Relaxed structures from a DFT study of these cases:
- a 2-atom Sb cluster on α-cristobalite SiO2(101) with 4.9 single silanols per nm²
- a single Sb adatom on α-cristobalite SiO2(101) with 4.9 single silanols per nm²
- a 3-atom Sb cluster on α-cristobalite SiO2(101) with 4.9 single silanols per nm²
- a 4-atom Sb cluster on α-cristobalite SiO2(101) with 4.9 single silanols per nm²
- a 5-atom Sb cluster on α-cristobalite SiO2(101) with 4.9 single silanols per nm²
- a 6-atom Sb cluster on α-cristobalite SiO2(101) with 4.9 single silanols per nm²

They can include metastable forms and reference structures, such as a clean host or a free molecule. Learned potentials proposed many of the starting structures, and made any amorphous part.

A slab (H16O64SbSi32, net moment 3 μB), relaxed in r2SCAN+rVV10 with the first 40 atoms held:
113
Lattice="12.8567 0 0 -2.0524 12.6918 0 0 0 26.8" pbc="T T F"
H 7.08 2.814 2
H 3.353 5.987 2
H -0.375 9.16 2
H 8.755 12.333 2
H 1.73 0.184 2.474
H 10.859 3.357 2.474
H 7.132 6.53 2.474
H 3.405 9.703 2.474
O 5.86 1.102 3.332
O 2.133 4.275 3.332
O 11.262 7.448 3.332
O 7.535 10.621 3.332
Si 6.589 2.542 3.355
Si 2.862 5.715 3.355
Si -0.866 8.888 3.355
Si 8.264 12.061 3.355
Si 2.254 0.294 3.843
O 9.267 0.518 3.774
Si 11.383 3.467 3.843
O 5.539 3.691 3.774
Si 7.656 6.64 3.843
O 1.812 6.864 3.774
Si 3.929 9.813 3.843
O 10.941 10.037 3.774
O 0 2.816 3.898
O 9.129 5.989 3.898
O 5.402 9.162 3.898
O 1.675 12.335 3.898
Si 5.232 0.017 4.345
O 2.383 1.84 4.29
Si 1.505 3.19 4.345
O 11.512 5.013 4.29
Si 10.634 6.363 4.345
O 7.785 8.186 4.29
Si 6.907 9.536 4.345
O 4.058 11.359 4.29
O 7.806 2.578 4.414
O 4.078 5.75 4.414
O 0.351 8.923 4.414
O 9.48 12.096 4.414
Si 9.107 1.72 4.852
O 10.408 2.677 4.866
Si 5.378 4.892 4.853
O 6.68 5.849 4.865
Si 1.651 8.065 4.853
O 2.953 9.022 4.866
Si 10.78 11.237 4.853
O -0.775 12.195 4.865
O 5.248 0.659 5.826
O 1.518 3.834 5.825
O 10.651 7.01 5.823
O 6.921 10.178 5.826
O 8.922 1.139 6.348
O 5.19 4.31 6.349
O 1.461 7.484 6.349
O 10.589 10.653 6.347
O 9.181 5.37 7.249
Si 4.57 0.433 7.268
O 0.053 2.196 7.26
Si 0.846 3.609 7.27
Si 9.974 6.782 7.265
O 5.453 8.541 7.261
Si 6.247 9.952 7.271
O 1.724 11.713 7.258
O 3.563 1.651 7.6
O -0.164 4.824 7.606
O 8.964 7.998 7.597
O 5.239 11.169 7.603
Si 9.396 1.37 7.88
Si 5.665 4.538 7.882
Si 1.937 7.71 7.881
Si 11.066 10.88 7.879
O 10.86 0.753 8.15
O 7.132 3.92 8.14
O 3.402 7.09 8.138
O -0.325 10.261 8.138
O 9.52 2.941 8.23
O 5.792 6.108 8.234
O 2.065 9.281 8.234
O -1.663 12.45 8.229
O 5.727 0.451 8.401
Si 12.41 1.129 8.381
O 2.005 3.629 8.4
Si 8.677 4.31 8.375
O 11.131 6.801 8.397
Si 4.948 7.476 8.382
O 7.406 9.973 8.402
Si 1.22 10.648 8.38
Si 3.335 2.776 8.746
Si -0.395 5.952 8.749
Si 8.736 9.119 8.748
Si 5.008 12.296 8.746
O 8.33 0.604 8.827
O 4.608 3.77 8.836
O 0.877 6.945 8.836
O 10.007 10.116 8.836
O 8.906 4.974 9.845
O -0.21 1.777 9.856
O 5.171 8.127 9.857
O 1.444 11.303 9.853
H 0.692 1.727 10.199
O 2.983 2.067 10.169
H 9.8 4.9 10.206
O -0.753 5.249 10.174
H 6.069 8.069 10.209
O 8.391 8.403 10.168
H 2.339 11.239 10.21
O 4.668 11.598 10.177
H 3.46 1.266 10.408
H -0.262 4.465 10.437
H 8.846 7.583 10.384
H 5.162 10.812 10.429
Sb 9.695 1.887 12.033

A slab (H16O64SbSi32, net moment 3 μB), relaxed in r2SCAN+rVV10 with the first 40 atoms held:
113
Lattice="12.8567 0 0 -2.0524 12.6918 0 0 0 26.8" pbc="T T F"
H 7.08 2.814 2
H 3.353 5.987 2
H -0.375 9.16 2
H 8.755 12.333 2
H 1.73 0.184 2.474
H 10.859 3.357 2.474
H 7.132 6.53 2.474
H 3.405 9.703 2.474
O 5.86 1.102 3.332
O 2.133 4.275 3.332
O 11.262 7.448 3.332
O 7.535 10.621 3.332
Si 6.589 2.542 3.355
Si 2.862 5.715 3.355
Si -0.866 8.888 3.355
Si 8.264 12.061 3.355
Si 2.254 0.294 3.843
O 9.267 0.518 3.774
Si 11.383 3.467 3.843
O 5.539 3.691 3.774
Si 7.656 6.64 3.843
O 1.812 6.864 3.774
Si 3.929 9.813 3.843
O 10.941 10.037 3.774
O 0 2.816 3.898
O 9.129 5.989 3.898
O 5.402 9.162 3.898
O 1.675 12.335 3.898
Si 5.232 0.017 4.345
O 2.383 1.84 4.29
Si 1.505 3.19 4.345
O 11.512 5.013 4.29
Si 10.634 6.363 4.345
O 7.785 8.186 4.29
Si 6.907 9.536 4.345
O 4.058 11.359 4.29
O 7.806 2.578 4.414
O 4.078 5.75 4.414
O 0.351 8.923 4.414
O 9.48 12.096 4.414
Si 9.105 1.719 4.852
O 10.407 2.675 4.864
Si 5.378 4.892 4.852
O 6.679 5.849 4.864
Si 1.651 8.065 4.851
O 2.953 9.022 4.863
Si 10.78 11.238 4.852
O -0.775 12.194 4.863
O 5.25 0.662 5.823
O 1.511 3.832 5.826
O 10.648 7.008 5.823
O 6.92 10.18 5.824
O 8.918 1.138 6.348
O 5.192 4.311 6.349
O 1.468 7.487 6.348
O 10.594 10.653 6.346
Si 4.569 0.439 7.264
O 0.044 2.207 7.273
Si 0.841 3.615 7.275
O 9.177 5.373 7.254
Si 9.969 6.784 7.265
O 5.453 8.546 7.26
Si 6.245 9.958 7.269
O 1.718 11.723 7.25
O 3.564 1.661 7.588
O -0.156 4.841 7.61
O 8.963 8.005 7.591
O 5.239 11.178 7.597
Si 9.393 1.365 7.881
Si 5.667 4.536 7.882
Si 1.942 7.722 7.88
Si 11.068 10.883 7.879
O 10.857 0.746 8.142
O 7.134 3.923 8.142
O 3.405 7.102 8.148
O -0.322 10.269 8.142
O 9.518 2.936 8.227
O 5.787 6.107 8.232
O 2.068 9.293 8.225
O -1.666 12.455 8.22
O 5.727 0.459 8.395
Si 12.403 1.131 8.387
O 2.01 3.635 8.397
Si 8.681 4.307 8.378
O 11.128 6.809 8.395
Si 4.954 7.481 8.383
O 7.407 9.982 8.396
Si 1.223 10.659 8.376
Si 3.334 2.774 8.744
Si 8.734 9.124 8.743
Si 5.004 12.3 8.745
O 8.327 0.604 8.833
O 4.608 3.766 8.834
Si -0.395 5.968 8.752
O 0.874 6.968 8.833
O 10.006 10.117 8.832
O -0.234 1.757 9.87
O 8.91 4.956 9.853
O 5.188 8.127 9.86
O 1.453 11.311 9.85
H 0.67 1.736 10.208
O 2.986 2.054 10.162
H 9.809 4.894 10.202
O -0.75 5.285 10.185
H 6.094 8.085 10.194
O 8.382 8.411 10.164
H 2.355 11.257 10.194
O 4.653 11.593 10.169
H 3.449 1.24 10.384
H 8.857 7.609 10.4
H 5.146 10.807 10.421
H -0.17 4.596 10.523
Sb 2.89 5.626 11.74

A slab (H16O64SbSi32, net moment 3 μB), relaxed in r2SCAN+rVV10 with the first 40 atoms held:
113
Lattice="12.8567 0 0 -2.0524 12.6918 0 0 0 26.8" pbc="T T F"
H 7.08 2.814 2
H 3.353 5.987 2
H -0.375 9.16 2
H 8.755 12.333 2
H 1.73 0.184 2.474
H 10.859 3.357 2.474
H 7.132 6.53 2.474
H 3.405 9.703 2.474
O 5.86 1.102 3.332
O 2.133 4.275 3.332
O 11.262 7.448 3.332
O 7.535 10.621 3.332
Si 6.589 2.542 3.355
Si 2.862 5.715 3.355
Si -0.866 8.888 3.355
Si 8.264 12.061 3.355
Si 2.254 0.294 3.843
O 9.267 0.518 3.774
Si 11.383 3.467 3.843
O 5.539 3.691 3.774
Si 7.656 6.64 3.843
O 1.812 6.864 3.774
Si 3.929 9.813 3.843
O 10.941 10.037 3.774
O 0 2.816 3.898
O 9.129 5.989 3.898
O 5.402 9.162 3.898
O 1.675 12.335 3.898
Si 5.232 0.017 4.345
O 2.383 1.84 4.29
Si 1.505 3.19 4.345
O 11.512 5.013 4.29
Si 10.634 6.363 4.345
O 7.785 8.186 4.29
Si 6.907 9.536 4.345
O 4.058 11.359 4.29
O 7.806 2.578 4.414
O 4.078 5.75 4.414
O 0.351 8.923 4.414
O 9.48 12.096 4.414
Si 9.101 1.718 4.848
O 10.409 2.668 4.867
Si 5.38 4.893 4.853
O 6.681 5.85 4.863
Si 1.651 8.066 4.854
O 2.954 9.021 4.864
Si 10.778 11.239 4.853
O -0.774 12.192 4.866
O 5.248 0.658 5.825
O 1.53 3.799 5.84
O 10.662 7.001 5.826
O 6.944 10.184 5.819
O 8.859 1.137 6.335
O 5.206 4.324 6.353
O 1.464 7.498 6.356
O 10.574 10.676 6.355
O 9.261 5.293 7.241
O 5.489 8.503 7.208
Si 4.593 0.413 7.277
O 0.089 2.158 7.308
Si 0.897 3.564 7.304
Si 10.011 6.728 7.272
Si 6.271 9.919 7.255
O 1.753 11.688 7.251
O 3.584 1.621 7.631
O -0.112 4.785 7.63
O 8.969 7.912 7.621
O 5.246 11.114 7.598
Si 9.376 1.309 7.856
Si 5.697 4.54 7.883
Si 1.953 7.708 7.888
Si 11.059 10.854 7.89
O 10.844 0.655 8.002
O 7.167 3.92 8.12
O 3.427 7.096 8.118
O -0.321 10.247 8.096
O 9.528 2.864 8.263
O 5.82 6.107 8.258
O 2.066 9.273 8.272
O -1.701 12.408 8.326
O 5.765 0.414 8.39
Si 12.357 1.09 8.367
O 2.056 3.574 8.428
Si 8.72 4.259 8.374
O 11.174 6.764 8.396
Si 4.973 7.475 8.358
O 7.431 9.924 8.383
Si 1.216 10.643 8.374
Si 8.743 9.053 8.749
O 8.351 0.529 8.836
Si 3.405 2.745 8.794
O 4.644 3.78 8.835
Si -0.353 5.917 8.762
O 0.911 6.923 8.844
O 10.025 10.037 8.832
Si 5.02 12.231 8.752
O 12.484 1.82 9.819
O 8.95 4.931 9.841
O 5.189 8.186 9.811
O 1.361 11.324 9.845
H 9.855 4.889 10.18
O -0.7 5.219 10.192
H 6.081 8.114 10.178
O 8.383 8.361 10.18
H 2.253 11.386 10.208
O 4.698 11.499 10.169
H 2.955 1.169 10.309
O 3.301 2.064 10.255
H 4.97 10.578 10.26
H -0.206 4.427 10.426
H 8.804 7.521 10.39
H 12.181 1.321 10.586
Sb 8.298 11.914 11.697

A slab (H16O64SbSi32, net moment 3 μB), relaxed in PBEsol with the first 40 atoms held:
113
Lattice="12.8567 0 0 -2.0524 12.6918 0 0 0 26.8" pbc="T T F"
H 7.08 2.814 2
H 3.353 5.987 2
H -0.375 9.16 2
H 8.755 12.333 2
H 1.73 0.184 2.474
H 10.859 3.357 2.474
H 7.132 6.53 2.474
H 3.405 9.703 2.474
O 5.86 1.102 3.332
O 2.133 4.275 3.332
O 11.262 7.448 3.332
O 7.535 10.621 3.332
Si 6.589 2.542 3.355
Si 2.862 5.715 3.355
Si -0.866 8.888 3.355
Si 8.264 12.061 3.355
Si 2.254 0.294 3.843
O 9.267 0.518 3.774
Si 11.383 3.467 3.843
O 5.539 3.691 3.774
Si 7.656 6.64 3.843
O 1.812 6.864 3.774
Si 3.929 9.813 3.843
O 10.941 10.037 3.774
O 0 2.816 3.898
O 9.129 5.989 3.898
O 5.402 9.162 3.898
O 1.675 12.335 3.898
Si 5.232 0.017 4.345
O 2.383 1.84 4.29
Si 1.505 3.19 4.345
O 11.512 5.013 4.29
Si 10.634 6.363 4.345
O 7.785 8.186 4.29
Si 6.907 9.536 4.345
O 4.058 11.359 4.29
O 7.806 2.578 4.414
O 4.078 5.75 4.414
O 0.351 8.923 4.414
O 9.48 12.096 4.414
Si 9.108 1.717 4.87
O 10.413 2.677 4.88
Si 5.381 4.89 4.87
O 6.686 5.85 4.88
Si 1.654 8.065 4.868
O 2.959 9.023 4.88
Si 10.782 11.236 4.868
O -0.77 12.196 4.88
O 5.252 0.664 5.829
O 1.507 3.83 5.835
O 10.649 7.009 5.83
O 6.92 10.179 5.831
O 8.926 1.159 6.386
O 5.195 4.332 6.385
O 1.473 7.509 6.385
O 10.598 10.664 6.379
Si 4.551 0.443 7.266
O 0.012 2.207 7.29
Si 0.822 3.615 7.285
O 9.158 5.367 7.262
Si 9.952 6.786 7.269
O 5.429 8.541 7.27
Si 6.229 9.958 7.274
O 1.691 11.724 7.253
O 3.539 1.672 7.57
O -0.179 4.851 7.605
O 8.931 8.008 7.574
O 5.212 11.183 7.582
Si 9.36 1.384 7.943
Si 5.634 4.557 7.94
Si 1.911 7.747 7.938
Si 11.036 10.896 7.933
O 7.107 3.959 8.243
O -0.347 10.3 8.241
O 10.827 0.778 8.255
O 9.477 2.955 8.318
O 5.746 6.127 8.317
O 3.378 7.138 8.252
O 2.035 9.319 8.307
O -1.707 12.469 8.291
O 5.703 0.476 8.412
O 1.986 3.65 8.419
Si 8.662 4.349 8.443
O 11.106 6.836 8.41
Si 4.935 7.523 8.449
O 7.386 10 8.414
Si 1.205 10.705 8.435
Si 12.385 1.166 8.455
Si 3.3 2.757 8.76
Si -0.429 5.963 8.767
Si 8.698 9.104 8.755
Si 4.968 12.281 8.758
O 8.29 0.593 8.881
O 4.574 3.759 8.883
O 0.841 6.968 8.882
O 9.975 10.1 8.877
O -0.181 1.831 9.919
O 8.945 5.062 9.891
O 5.224 8.227 9.9
O 1.49 11.42 9.883
H 0.765 1.824 10.185
O 2.919 1.978 10.151
H 9.885 5.037 10.176
O -0.839 5.245 10.184
H 6.168 8.209 10.172
O 8.305 8.341 10.153
H 2.433 11.394 10.162
O 4.572 11.522 10.158
H 3.259 1.067 10.256
H 8.654 7.436 10.276
H 4.926 10.621 10.289
H -0.37 4.427 10.434
Sb 2.623 5.37 11.994

A slab (H16O64SbSi32, net moment 3 μB), relaxed in rev-vdW-DF2 with the first 40 atoms held:
113
Lattice="12.8567 0 0 -2.0524 12.6918 0 0 0 26.8" pbc="T T F"
H 7.08 2.814 2
H 3.353 5.987 2
H -0.375 9.16 2
H 8.755 12.333 2
H 1.73 0.184 2.474
H 10.859 3.357 2.474
H 7.132 6.53 2.474
H 3.405 9.703 2.474
O 5.86 1.102 3.332
O 2.133 4.275 3.332
O 11.262 7.448 3.332
O 7.535 10.621 3.332
Si 6.589 2.542 3.355
Si 2.862 5.715 3.355
Si -0.866 8.888 3.355
Si 8.264 12.061 3.355
Si 2.254 0.294 3.843
O 9.267 0.518 3.774
Si 11.383 3.467 3.843
O 5.539 3.691 3.774
Si 7.656 6.64 3.843
O 1.812 6.864 3.774
Si 3.929 9.813 3.843
O 10.941 10.037 3.774
O 0 2.816 3.898
O 9.129 5.989 3.898
O 5.402 9.162 3.898
O 1.675 12.335 3.898
Si 5.232 0.017 4.345
O 2.383 1.84 4.29
Si 1.505 3.19 4.345
O 11.512 5.013 4.29
Si 10.634 6.363 4.345
O 7.785 8.186 4.29
Si 6.907 9.536 4.345
O 4.058 11.359 4.29
O 7.806 2.578 4.414
O 4.078 5.75 4.414
O 0.351 8.923 4.414
O 9.48 12.096 4.414
Si 9.106 1.715 4.872
O 10.415 2.676 4.891
Si 5.379 4.888 4.872
O 6.687 5.849 4.89
Si 1.652 8.062 4.871
O 2.961 9.023 4.89
Si 10.781 11.234 4.872
O -0.767 12.195 4.89
O 5.252 0.668 5.833
O 1.512 3.838 5.837
O 10.65 7.014 5.834
O 6.922 10.186 5.835
O 8.908 1.128 6.377
O 5.181 4.302 6.377
O 1.458 7.478 6.377
O 10.584 10.642 6.374
Si 4.566 0.436 7.281
O 0.053 2.185 7.293
Si 0.838 3.612 7.294
O 9.186 5.35 7.274
Si 9.966 6.78 7.282
O 5.463 8.523 7.279
Si 6.243 9.954 7.286
O 1.728 11.701 7.269
O 3.537 1.651 7.604
O -0.183 4.832 7.63
O 8.935 7.995 7.608
O 5.212 11.167 7.614
Si 9.402 1.342 7.919
Si 5.675 4.513 7.92
Si 1.951 7.7 7.917
Si 11.077 10.859 7.916
O 10.869 0.697 8.167
O 7.146 3.875 8.167
O 3.418 7.053 8.172
O -0.309 10.219 8.167
O 9.555 2.917 8.284
O 5.824 6.088 8.289
O 2.107 9.274 8.281
O -1.628 12.435 8.274
O 5.725 0.479 8.427
Si 12.416 1.111 8.428
O 2.007 3.656 8.43
Si 8.694 4.288 8.42
O 11.125 6.831 8.426
Si 4.968 7.462 8.423
O 7.405 10.002 8.428
Si 1.237 10.641 8.416
Si 3.321 2.762 8.781
Si -0.408 5.959 8.79
Si 8.721 9.111 8.78
Si 4.992 12.287 8.783
O 8.335 0.58 8.887
O 4.615 3.743 8.889
O 0.883 6.945 8.888
O 10.014 10.092 8.886
O -0.231 1.754 9.919
O 8.911 4.958 9.9
O 5.188 8.128 9.906
O 1.455 11.314 9.896
O 2.946 2.027 10.2
O -0.792 5.268 10.227
H 6.107 8.09 10.241
O 8.341 8.384 10.202
H 2.369 11.264 10.24
O 4.612 11.566 10.207
H 0.686 1.734 10.255
H 9.822 4.899 10.251
H 3.377 1.177 10.397
H 8.79 7.547 10.416
H 5.075 10.742 10.436
H -0.225 4.549 10.557
Sb 2.883 5.624 11.89

A slab (H16O64Sb2Si32), relaxed in r2SCAN+rVV10 with the first 40 atoms held:
114
Lattice="12.8567 0 0 -2.0524 12.6918 0 0 0 26.8" pbc="T T F"
H 7.08 2.814 2
H 3.353 5.987 2
H -0.375 9.16 2
H 8.755 12.333 2
H 1.73 0.184 2.474
H 10.859 3.357 2.474
H 7.132 6.53 2.474
H 3.405 9.703 2.474
O 5.86 1.102 3.332
O 2.133 4.275 3.332
O 11.262 7.448 3.332
O 7.535 10.621 3.332
Si 6.589 2.542 3.355
Si 2.862 5.715 3.355
Si -0.866 8.888 3.355
Si 8.264 12.061 3.355
Si 2.254 0.294 3.843
O 9.267 0.518 3.774
Si 11.383 3.467 3.843
O 5.539 3.691 3.774
Si 7.656 6.64 3.843
O 1.812 6.864 3.774
Si 3.929 9.813 3.843
O 10.941 10.037 3.774
O 0 2.816 3.898
O 9.129 5.989 3.898
O 5.402 9.162 3.898
O 1.675 12.335 3.898
Si 5.232 0.017 4.345
O 2.383 1.84 4.29
Si 1.505 3.19 4.345
O 11.512 5.013 4.29
Si 10.634 6.363 4.345
O 7.785 8.186 4.29
Si 6.907 9.536 4.345
O 4.058 11.359 4.29
O 7.806 2.578 4.414
O 4.078 5.75 4.414
O 0.351 8.923 4.414
O 9.48 12.096 4.414
Si 1.648 8.064 4.85
Si 10.783 11.239 4.85
Si 9.106 1.719 4.852
O 10.408 2.675 4.864
Si 5.376 4.89 4.851
O 6.678 5.847 4.866
O 2.954 9.017 4.867
O -0.774 12.196 4.864
O 5.264 0.671 5.817
O 1.54 3.841 5.819
O 10.639 7.004 5.827
O 6.906 10.154 5.839
O 5.17 4.299 6.34
O 1.433 7.484 6.341
O 10.614 10.666 6.35
O 8.932 1.138 6.351
O 0.09 2.178 7.227
O 1.825 11.654 7.233
Si 4.614 0.403 7.263
Si 0.876 3.593 7.262
O 9.204 5.371 7.292
Si 9.999 6.781 7.29
Si 6.295 9.946 7.318
O 5.507 8.53 7.36
O 3.566 1.583 7.608
O -0.14 4.795 7.606
O 8.998 7.997 7.645
O 5.289 11.162 7.663
Si 9.434 1.371 7.874
Si 5.676 4.483 7.867
Si 1.951 7.665 7.863
Si -1.725 10.889 7.868
O 3.416 7.008 8.037
O 10.901 0.743 8.121
O 7.149 3.862 8.064
O -0.255 10.268 8.098
O 9.559 2.939 8.227
O -1.606 12.458 8.234
O 5.791 6.046 8.259
O 2.109 9.224 8.255
O 5.778 0.453 8.382
Si 12.447 1.128 8.36
O 2.04 3.597 8.387
Si 8.675 4.285 8.377
O 11.187 6.793 8.387
Si 4.942 7.413 8.379
O 7.488 9.98 8.407
Si 1.294 10.614 8.364
Si 3.35 2.719 8.744
O 8.39 0.609 8.849
O 4.635 3.698 8.829
Si -0.367 5.915 8.758
O 0.918 6.898 8.844
Si 8.822 9.139 8.787
O 10.095 10.128 8.839
Si 5.056 12.316 8.78
O -0.194 1.802 9.831
O 1.512 11.286 9.833
O 8.769 4.893 9.876
O 5.131 8.051 9.868
H 0.71 1.762 10.173
O 2.99 2.017 10.17
H 9.646 5.091 10.226
O -0.701 5.199 10.178
H 2.406 11.226 10.196
O 4.695 11.687 10.232
H -0.392 4.297 10.308
O 8.695 8.516 10.276
H 3.413 1.175 10.37
H 7.916 7.986 10.466
H 4.773 7.564 10.612
H 5.419 11.392 10.801
Sb 8.402 11.788 11.667
Sb 6.726 11.737 13.501

A slab (H16O64Sb2Si32), relaxed in r2SCAN+rVV10 with the first 40 atoms held:
114
Lattice="12.8567 0 0 -2.0524 12.6918 0 0 0 26.8" pbc="T T F"
H 7.08 2.814 2
H 3.353 5.987 2
H -0.375 9.16 2
H 8.755 12.333 2
H 1.73 0.184 2.474
H 10.859 3.357 2.474
H 7.132 6.53 2.474
H 3.405 9.703 2.474
O 5.86 1.102 3.332
O 2.133 4.275 3.332
O 11.262 7.448 3.332
O 7.535 10.621 3.332
Si 6.589 2.542 3.355
Si 2.862 5.715 3.355
Si -0.866 8.888 3.355
Si 8.264 12.061 3.355
Si 2.254 0.294 3.843
O 9.267 0.518 3.774
Si 11.383 3.467 3.843
O 5.539 3.691 3.774
Si 7.656 6.64 3.843
O 1.812 6.864 3.774
Si 3.929 9.813 3.843
O 10.941 10.037 3.774
O 0 2.816 3.898
O 9.129 5.989 3.898
O 5.402 9.162 3.898
O 1.675 12.335 3.898
Si 5.232 0.017 4.345
O 2.383 1.84 4.29
Si 1.505 3.19 4.345
O 11.512 5.013 4.29
Si 10.634 6.363 4.345
O 7.785 8.186 4.29
Si 6.907 9.536 4.345
O 4.058 11.359 4.29
O 7.806 2.578 4.414
O 4.078 5.75 4.414
O 0.351 8.923 4.414
O 9.48 12.096 4.414
Si 1.646 8.065 4.848
Si 9.105 1.719 4.855
O 10.408 2.674 4.864
Si 5.376 4.893 4.853
O 6.68 5.846 4.866
O 2.954 9.015 4.867
Si 10.782 11.239 4.853
O -0.773 12.195 4.863
O 5.263 0.656 5.826
O 1.542 3.835 5.821
O 10.648 6.997 5.829
O 6.936 10.146 5.839
O 1.405 7.487 6.335
O 8.915 1.151 6.356
O 5.167 4.329 6.354
O 10.608 10.672 6.354
O 0.085 2.151 7.205
O 1.811 11.632 7.233
Si 4.612 0.376 7.27
Si 0.87 3.565 7.257
O 9.208 5.335 7.26
Si 9.996 6.752 7.282
O 5.505 8.491 7.3
Si 6.303 9.902 7.302
O 3.565 1.555 7.62
O -0.154 4.761 7.603
O 8.989 7.961 7.638
O 5.287 11.117 7.629
Si 9.404 1.354 7.888
Si 5.654 4.502 7.888
Si 1.928 7.656 7.854
Si -1.756 10.884 7.884
O 3.395 7.003 7.996
O 10.879 0.742 8.112
O 7.13 3.891 8.087
O -0.284 10.265 8.117
O 9.516 2.918 8.278
O 5.753 6.054 8.332
O 2.076 9.209 8.272
O -1.635 12.451 8.264
O 5.774 0.41 8.396
Si 12.423 1.125 8.356
O 2.028 3.565 8.387
Si 8.665 4.287 8.377
O 11.17 6.749 8.395
Si 4.908 7.433 8.369
O 7.462 9.917 8.426
Si 1.268 10.605 8.371
Si 3.341 2.695 8.75
O 8.364 0.562 8.842
O 4.621 3.681 8.828
Si -0.376 5.88 8.753
O 0.901 6.875 8.832
Si 8.81 9.089 8.797
O 10.052 10.121 8.836
Si 5.048 12.249 8.762
O -0.225 1.841 9.809
O 5.039 8.171 9.815
O 1.496 11.289 9.834
O 8.79 4.962 9.852
H 0.662 1.767 10.186
O 3.004 1.997 10.184
H 9.678 5.043 10.222
O -0.674 5.157 10.181
H 2.4 11.244 10.176
O 4.7 11.546 10.189
H 3.374 1.122 10.346
H -0.41 4.233 10.267
H 8.284 7.561 10.335
O 8.711 8.419 10.263
H 5.165 10.729 10.4
H 4.698 7.679 10.577
Sb 2.28 6.61 12.035
Sb 4.233 5.071 12.076

A slab (H16O64Sb2Si32), relaxed in r2SCAN+rVV10 with the first 40 atoms held:
114
Lattice="12.8567 0 0 -2.0524 12.6918 0 0 0 26.8" pbc="T T F"
H 7.08 2.814 2
H 3.353 5.987 2
H -0.375 9.16 2
H 8.755 12.333 2
H 1.73 0.184 2.474
H 10.859 3.357 2.474
H 7.132 6.53 2.474
H 3.405 9.703 2.474
O 5.86 1.102 3.332
O 2.133 4.275 3.332
O 11.262 7.448 3.332
O 7.535 10.621 3.332
Si 6.589 2.542 3.355
Si 2.862 5.715 3.355
Si -0.866 8.888 3.355
Si 8.264 12.061 3.355
Si 2.254 0.294 3.843
O 9.267 0.518 3.774
Si 11.383 3.467 3.843
O 5.539 3.691 3.774
Si 7.656 6.64 3.843
O 1.812 6.864 3.774
Si 3.929 9.813 3.843
O 10.941 10.037 3.774
O 0 2.816 3.898
O 9.129 5.989 3.898
O 5.402 9.162 3.898
O 1.675 12.335 3.898
Si 5.232 0.017 4.345
O 2.383 1.84 4.29
Si 1.505 3.19 4.345
O 11.512 5.013 4.29
Si 10.634 6.363 4.345
O 7.785 8.186 4.29
Si 6.907 9.536 4.345
O 4.058 11.359 4.29
O 7.806 2.578 4.414
O 4.078 5.75 4.414
O 0.351 8.923 4.414
O 9.48 12.096 4.414
Si 10.774 11.237 4.85
Si 9.107 1.72 4.853
O 10.408 2.676 4.864
Si 5.378 4.892 4.855
O 6.681 5.847 4.864
Si 1.65 8.067 4.853
O 2.954 9.02 4.865
O -0.774 12.187 4.867
O 5.264 0.632 5.837
O 1.529 3.825 5.828
O 10.666 7.006 5.823
O 6.925 10.176 5.825
O 10.53 10.656 6.336
O 8.929 1.149 6.352
O 5.186 4.329 6.358
O 1.455 7.507 6.356
O 0.12 2.119 7.241
O 9.206 5.326 7.213
O 5.485 8.508 7.25
Si 4.618 0.391 7.293
Si 0.875 3.551 7.274
Si 9.99 6.742 7.257
Si 6.268 9.928 7.274
O 1.747 11.683 7.274
O 3.61 1.613 7.615
O -0.165 4.738 7.622
O 8.967 7.94 7.6
O 5.251 11.13 7.624
Si 9.412 1.36 7.885
Si 5.668 4.531 7.893
Si 1.927 7.696 7.894
Si 11.048 10.825 7.858
O -0.339 10.175 8
O 10.883 0.742 8.124
O 7.143 3.919 8.121
O 3.403 7.092 8.122
O 9.533 2.927 8.262
O 5.781 6.095 8.285
O 2.027 9.253 8.323
O -1.663 12.382 8.264
O 5.77 0.392 8.424
Si 12.436 1.084 8.375
O 2.037 3.585 8.4
Si 8.689 4.297 8.361
O 11.148 6.746 8.389
Si 4.946 7.473 8.38
O 7.439 9.937 8.389
Si 1.172 10.626 8.355
Si -0.389 5.883 8.746
O 8.355 0.596 8.831
Si 3.365 2.732 8.76
O 4.625 3.744 8.846
O 0.885 6.875 8.821
Si 8.744 9.058 8.753
O 10.028 10.04 8.84
Si 5.064 12.251 8.788
O -0.191 1.758 9.841
O 8.904 5.004 9.817
O 5.118 8.166 9.848
O 1.295 11.386 9.79
H 0.713 1.71 10.182
O 3.026 2.01 10.179
H 9.793 4.924 10.188
O -0.73 5.199 10.187
H 6.017 8.196 10.201
O 8.402 8.329 10.168
O 4.938 11.554 10.242
H 3.45 1.161 10.349
H 8.717 7.425 10.285
H 4.753 10.61 10.266
H -0.306 4.359 10.393
H 1.183 10.838 10.581
Sb -0.14 8.497 11.957
Sb 2.291 8.782 12.387
